Relaxed point defects in RuMg2H6 (Fm-3m)

Each is one defect in a periodic cell, named by the atoms that it adds and removes. Nearby atoms may have rearranged, and its site needn't be the most stable one. Unless it was free, the lattice is the bulk crystal's, which may come from another functional.

Mg in place of one H atom (H161Mg55Ru27, charge +3), relaxed in r2SCAN+rVV10:
243
Lattice="-9.88 0 9.88 0 9.88 9.88 -9.88 9.88 0" pbc="T T T"
H -10.683 9.864 0.879
Mg -1.692 1.716 1.697
H -3.216 3.312 1.661
Mg -4.903 4.866 1.668
H -6.486 6.521 1.699
Mg -8.228 8.068 1.716
H -9.887 8.296 3.141
H -11.495 9.905 3.144
H -3.325 1.669 3.242
H -8.195 6.582 3.241
H -9.834 11.458 3.231
H -1.666 3.225 3.329
H -4.92 3.264 3.265
H -6.608 4.915 3.253
H -3.265 4.866 3.339
Ru -3.283 6.538 3.295
Ru -9.87 6.613 3.256
H -6.536 8.2 3.296
Ru -13.167 9.877 3.297
H -8.224 9.855 3.263
Ru -9.875 13.142 3.271
H -4.958 6.523 3.377
Mg -4.889 1.717 4.878
H -3.315 3.239 4.91
Mg -4.954 4.947 4.941
Mg -1.659 4.913 4.923
Mg -8.232 4.983 4.923
H -6.642 6.587 4.904
H -9.818 6.701 4.927
Mg -11.508 8.247 4.949
Mg -8.225 8.251 4.949
H -9.936 9.839 4.902
H -9.846 13.123 4.944
H -6.555 3.308 4.997
H -3.207 6.584 4.965
Mg -4.928 8.226 4.955
H -13.052 9.929 4.967
H -6.594 9.871 4.951
Mg -11.505 11.507 4.956
Mg -8.227 11.496 4.968
H -15.37 9.888 5.946
H -8.241 3.494 6.474
H -3.327 4.94 6.537
H -10.011 5.04 6.451
H -11.53 6.727 6.492
H -4.904 6.655 6.521
H -13.356 8.278 6.517
H -8.206 9.931 6.532
H -9.854 14.711 6.502
Ru -9.903 16.38 6.546
H -4.987 3.267 6.598
H -6.518 4.931 6.588
H -1.689 6.448 6.63
H -8.254 6.558 6.615
Ru -6.579 6.601 6.577
H -9.808 8.201 6.617
H -3.212 8.199 6.565
H -6.642 8.274 6.565
H -11.554 9.81 6.65
H -4.97 9.785 6.634
Ru -9.879 9.872 6.582
H -13.198 11.465 6.624
H -9.939 11.544 6.559
H -6.488 11.47 6.596
H -8.251 13.045 6.611
Ru -13.191 13.149 6.582
Ru -6.578 13.143 6.577
H -11.517 13.169 6.551
H -6.791 1.677 6.744
Ru -16.684 9.89 6.93
Mg -8.306 2.106 8.146
Mg -1.699 8.128 8.113
H -15.541 9.932 8.119
H -6.622 3.426 8.231
H -9.865 3.52 8.204
Mg -11.53 4.97 8.226
Mg -4.918 5.028 8.206
Mg -8.238 5.102 8.22
H -9.964 6.565 8.201
H -3.325 6.592 8.192
Mg -14.716 8.069 8.24
Mg -11.502 8.246 8.227
Mg -8.225 8.264 8.229
Mg -4.937 8.265 8.23
H -13.232 9.799 8.225
H -6.657 9.849 8.205
H -3.211 9.906 8.223
Mg -11.503 11.505 8.225
Mg -8.221 11.486 8.24
Mg -4.933 11.487 8.222
Mg -14.705 11.723 8.232
H -9.917 13.129 8.201
Mg -8.239 14.654 8.216
Mg -11.52 14.775 8.235
H -9.833 16.279 8.222
H -13.083 6.639 8.254
H -6.513 6.617 8.254
H -9.817 9.899 8.254
H -13.134 13.22 8.259
H -6.531 13.158 8.255
H -9.786 1.659 9.578
Ru -19.411 9.883 9.58
Mg -16.68 9.964 9.678
H -9.558 18.088 9.731
H -11.457 3.394 9.809
H -13.291 4.905 9.815
H -8.21 6.749 9.808
H -10.02 8.267 9.847
H -3.31 8.312 9.843
H -4.906 9.965 9.795
H -11.526 10.077 9.817
H -14.788 13.519 9.835
H -11.458 16.625 9.812
Ru -6.557 3.364 9.907
H -9.73 4.929 9.916
H -6.785 5.001 9.902
H -11.543 6.448 9.949
H -4.926 6.518 9.933
Ru -9.878 6.595 9.877
Ru -3.249 6.634 9.866
H -14.771 6.677 9.86
H -16.715 8.127 9.927
H -12.921 8.199 9.938
H -6.482 8.198 9.894
Ru -13.171 9.851 9.904
Ru -6.579 9.87 9.877
H -3.041 11.442 9.906
H -13.389 11.521 9.872
H -9.739 11.476 9.892
H -6.684 11.541 9.852
H -11.554 13.005 9.899
H -4.913 12.964 9.917
Ru -9.882 13.142 9.877
H -8.209 13.262 9.866
H -6.368 14.717 9.935
H -13.02 14.84 9.89
H -10.026 14.809 9.867
Ru -6.556 16.364 9.909
H -8.217 3.196 9.995
H -14.794 9.463 10.045
H -8.25 9.774 9.951
H -15.944 11.641 9.972
H -8.216 16.143 9.951
H -18.314 9.969 10.829
H -9.923 3.276 11.473
Mg -11.513 4.939 11.51
Mg -8.241 5.009 11.538
H -13.228 6.486 11.499
H -6.675 6.618 11.526
Mg -11.503 8.22 11.536
Mg -4.956 8.243 11.501
Mg -8.234 8.255 11.518
H -3.397 9.825 11.502
H -16.213 9.877 11.52
H -9.968 9.863 11.48
Mg -11.501 11.512 11.521
Mg -8.233 11.482 11.521
Mg -4.954 11.49 11.509
H -6.637 13.055 11.529
H -13.206 13.162 11.487
Mg -8.232 14.73 11.545
Mg -11.507 14.79 11.506
H -9.925 16.404 11.463
H -13.103 16.512 11.54
H -9.805 6.625 11.551
Mg -14.736 8.12 11.617
H -13.098 9.91 11.578
H -6.498 9.895 11.555
H -9.85 13.16 11.552
H -16.365 13.255 11.578
Mg -14.783 14.862 11.551
Mg -11.591 18.033 11.58
Mg -14.687 11.548 11.654
Mg -18.067 11.723 11.673
H -11.494 6.557 13.094
H -13.169 8.215 13.144
H -8.237 9.899 13.088
H -9.935 11.548 13.145
H -11.494 13.226 13.113
H -13.185 14.878 13.115
H -14.801 16.543 13.095
H -9.924 4.933 13.174
Ru -6.596 6.621 13.204
H -9.894 8.197 13.158
H -6.65 8.304 13.242
Ru -16.423 9.877 13.169
H -14.751 9.883 13.219
H -11.585 9.855 13.221
Ru -9.915 9.875 13.154
H -13.129 11.53 13.229
H -16.439 11.554 13.191
H -8.269 13.136 13.23
Ru -6.595 13.122 13.206
H -18.08 13.24 13.151
H -14.838 13.183 13.228
Ru -13.165 13.206 13.164
H -16.423 14.828 13.198
H -9.861 14.823 13.227
H -11.544 16.472 13.21
H -13.132 18.082 13.229
H -8.267 6.546 13.274
H -4.961 9.845 13.34
H -6.589 11.441 13.322
H -9.98 13.155 14.747
H -10.016 6.563 14.762
Mg -8.358 8.138 14.758
Mg -11.554 8.239 14.784
H -13.255 9.841 14.758
H -9.885 9.883 14.83
Mg -14.81 11.523 14.839
Mg -11.548 11.531 14.788
Mg -8.337 11.591 14.776
H -16.499 13.129 14.785
H -13.123 13.259 14.836
Mg -18.105 14.77 14.814
Mg -14.835 14.8 14.827
Mg -11.547 14.846 14.792
H -13.263 16.398 14.789
Mg -14.774 18.028 14.755
H -16.387 16.518 14.878
H -7.739 9.838 15.439
H -11.513 9.972 16.304
H -18.11 16.413 16.309
Ru -13.179 9.872 16.427
H -13.267 11.546 16.399
H -14.787 13.244 16.418
Ru -9.913 13.255 16.411
H -16.552 14.812 16.431
H -9.937 8.187 16.477
H -9.814 11.571 16.492
H -11.579 13.144 16.457
H -13.064 14.814 16.519
Ru -13.198 16.479 16.46
H -14.865 16.336 16.551
H -16.565 18.095 16.732
H -8.342 9.877 17.976
Mg -11.55 11.575 18.015
Mg -18.143 17.661 18.049
H -13.189 13.081 18.073
Mg -14.801 14.736 18.104
H -16.493 16.267 18.115
H -10.703 9.804 18.304
Ru -13.122 13.118 19.747

One H vacancy (H161Mg54Ru27, charge -1), loosely relaxed in r2SCAN+rVV10:
242
Lattice="-9.88 0 9.88 0 9.88 9.88 -9.88 9.88 0" pbc="T T T"
Mg -1.635 1.613 1.611
Mg -4.939 4.944 1.643
Mg -8.252 8.322 1.559
H -3.3 3.293 1.674
H -6.578 6.593 1.674
H -9.857 9.881 1.673
H -3.298 1.675 3.293
Ru -6.588 3.298 3.297
H -4.914 3.295 3.297
H -1.675 3.286 3.281
Ru 0.001 3.292 3.291
H -3.29 4.911 3.295
H -6.587 4.971 3.295
Ru -9.878 6.589 3.292
H -8.205 6.601 3.281
H -4.962 6.586 3.293
Ru -3.287 6.583 3.297
H -6.579 8.207 3.29
H -9.875 8.263 3.284
H -11.516 9.877 3.303
H -8.241 9.882 3.32
H -9.877 11.499 3.283
Mg -4.939 1.645 4.943
H -3.29 3.296 4.91
Mg -8.239 4.941 4.94
Mg -4.937 4.941 4.94
Mg -1.637 4.941 4.94
H -6.588 6.585 4.909
Mg -11.525 8.235 4.925
Mg -8.229 8.233 4.913
Mg -4.939 8.238 4.937
H -9.881 9.881 4.908
Mg -11.525 11.527 4.925
Mg -8.229 11.529 4.913
H -6.586 3.296 4.97
H -9.875 6.592 4.966
H -3.289 6.586 4.97
H -13.172 9.881 4.978
H -6.573 9.881 4.975
H -9.876 13.169 4.966
H -6.574 1.676 6.591
Ru -9.88 3.292 6.588
H -8.207 3.276 6.605
H -4.962 3.297 6.583
Ru -3.287 3.298 6.582
H -6.588 4.91 6.585
H -9.875 4.966 6.59
H -3.289 4.971 6.585
Ru -13.167 6.584 6.582
H -11.494 6.585 6.587
H -8.262 6.586 6.583
Ru -6.588 6.583 6.583
H -4.914 6.584 6.587
H -1.674 6.597 6.593
H -9.878 8.207 6.581
H -3.301 8.206 6.586
H -13.165 8.259 6.586
H -6.59 8.258 6.584
Ru -16.444 9.882 6.578
H -14.772 9.878 6.593
H -11.552 9.882 6.582
Ru -9.878 9.881 6.582
H -8.204 9.88 6.581
H -4.983 9.882 6.578
Ru -3.31 9.88 6.575
H -13.166 11.503 6.586
H -6.591 11.503 6.584
H -9.877 11.555 6.582
H -11.494 13.175 6.587
H -8.261 13.177 6.583
H -9.876 14.795 6.59
H -6.58 3.287 8.206
Mg -11.525 4.926 8.233
Mg -8.229 4.914 8.232
Mg -4.939 4.938 8.236
H -9.879 6.583 8.205
H -3.299 6.588 8.206
Mg -14.823 8.233 8.231
Mg -11.524 8.231 8.231
Mg -8.234 8.229 8.228
Mg -4.938 8.231 8.231
H -13.168 9.882 8.206
H -6.591 9.88 8.205
H -3.322 9.88 8.248
Mg -14.823 11.53 8.232
Mg -11.524 11.531 8.23
Mg -8.234 11.533 8.228
Mg -4.938 11.531 8.23
H -9.878 13.179 8.206
Mg -11.525 14.836 8.233
Mg -8.228 14.847 8.232
Mg -8.25 1.56 8.319
H -9.88 3.287 8.262
H -13.165 6.587 8.258
H -6.59 6.585 8.258
Mg -1.634 8.27 8.268
H -16.449 9.884 8.257
H -9.876 9.881 8.258
H -13.165 13.175 8.258
H -6.589 13.177 8.257
H -9.878 16.475 8.263
H -9.843 1.673 9.879
H -11.516 3.295 9.884
H -8.242 3.335 9.878
H -9.883 4.91 9.88
H -13.17 4.979 9.88
H -6.569 4.976 9.879
Ru -16.444 6.578 9.88
H -14.773 6.59 9.883
H -11.553 6.587 9.878
Ru -9.879 6.584 9.88
H -8.204 6.578 9.882
H -4.982 6.585 9.877
Ru -3.31 6.575 9.88
H -13.172 8.208 9.88
H -6.591 8.206 9.88
H -3.318 8.249 9.882
H -16.453 8.258 9.879
H -9.875 8.259 9.88
H -14.84 9.891 9.876
Ru -13.165 9.882 9.88
H -11.49 9.878 9.883
H -8.264 9.882 9.877
Ru -6.59 9.88 9.88
H -4.916 9.878 9.882
H -1.742 9.89 9.877
Ru -0.057 9.881 9.88
H -16.466 11.505 9.881
H -9.877 11.503 9.88
H -3.33 11.512 9.879
H -13.163 11.556 9.88
H -6.589 11.555 9.88
Ru -16.446 13.184 9.88
H -14.774 13.163 9.882
H -11.552 13.179 9.878
Ru -9.878 13.178 9.88
H -8.203 13.181 9.882
H -4.983 13.184 9.877
Ru -3.311 13.186 9.88
H -13.176 14.782 9.88
H -6.574 14.786 9.88
H -9.879 14.852 9.88
H -8.24 16.439 9.876
H -11.515 16.455 9.885
H -9.863 18.087 9.88
Mg -18.132 11.44 11.441
H -9.877 3.287 11.497
Mg -11.525 4.926 11.526
Mg -8.229 4.915 11.527
H -13.167 6.587 11.502
H -6.591 6.585 11.502
Mg -14.824 8.232 11.529
Mg -11.525 8.232 11.529
Mg -8.234 8.229 11.532
Mg -4.938 8.231 11.529
H -16.455 9.881 11.503
H -9.877 9.881 11.502
H -3.325 9.878 11.512
Mg -14.824 11.53 11.529
Mg -11.524 11.53 11.53
Mg -8.234 11.533 11.532
Mg -4.938 11.53 11.529
H -13.167 13.175 11.502
H -6.591 13.177 11.502
Mg -14.819 14.817 11.524
Mg -11.525 14.836 11.527
Mg -8.229 14.847 11.528
H -9.876 16.476 11.497
Mg -11.515 18.149 11.491
H -9.877 6.583 11.554
H -13.168 9.882 11.554
H -6.589 9.88 11.554
H -16.459 13.17 11.554
H -9.876 13.179 11.554
H -13.18 16.467 11.555
H -9.876 4.966 13.169
H -11.494 6.585 13.177
H -8.262 6.586 13.174
H -9.878 8.207 13.178
H -13.166 8.259 13.174
H -6.59 8.259 13.176
Ru -16.445 9.881 13.183
H -14.773 9.88 13.173
H -11.552 9.882 13.174
Ru -9.878 9.881 13.177
H -8.204 9.88 13.183
H -4.982 9.882 13.177
Ru -3.31 9.88 13.185
H -13.166 11.503 13.174
H -6.591 11.503 13.176
H -16.457 11.555 13.169
H -9.877 11.555 13.178
H -18.086 13.159 13.16
H -14.842 13.177 13.173
Ru -13.167 13.178 13.177
H -11.494 13.175 13.177
H -8.261 13.177 13.173
H -16.468 14.791 13.175
H -9.877 14.795 13.169
H -13.17 14.851 13.175
Ru -16.468 16.464 13.177
H -14.794 16.465 13.177
H -11.554 16.478 13.161
H -13.181 18.086 13.174
H -9.876 6.593 14.794
Mg -11.525 8.234 14.835
Mg -8.229 8.234 14.847
H -13.175 9.881 14.782
H -6.576 9.88 14.786
Mg -14.819 11.524 14.817
Mg -11.525 11.528 14.835
Mg -8.229 11.528 14.846
H -16.468 13.176 14.789
H -13.169 13.175 14.85
H -9.877 13.169 14.794
Mg -18.119 14.821 14.82
Mg -14.817 14.821 14.82
Mg -11.517 14.821 14.82
H -13.171 16.466 14.79
Mg -14.819 18.117 14.823
H -9.88 9.881 14.852
H -16.467 16.466 14.851
H -8.24 9.887 16.435
Ru -9.879 6.589 16.468
H -9.876 8.263 16.477
H -11.515 9.878 16.461
H -9.881 11.498 16.477
H -13.179 11.555 16.467
Ru -16.468 13.178 16.463
H -14.794 13.175 16.466
H -11.555 13.167 16.473
H -13.17 14.791 16.465
H -16.467 14.851 16.464
H -18.085 16.481 16.485
H -14.842 16.467 16.463
H -16.462 18.087 16.475
H -9.854 9.879 18.087
Mg -11.514 11.492 18.148
H -13.18 13.175 18.086
Mg -14.819 14.824 18.116
H -16.457 16.472 18.085
Mg -18.131 18.2 18.201
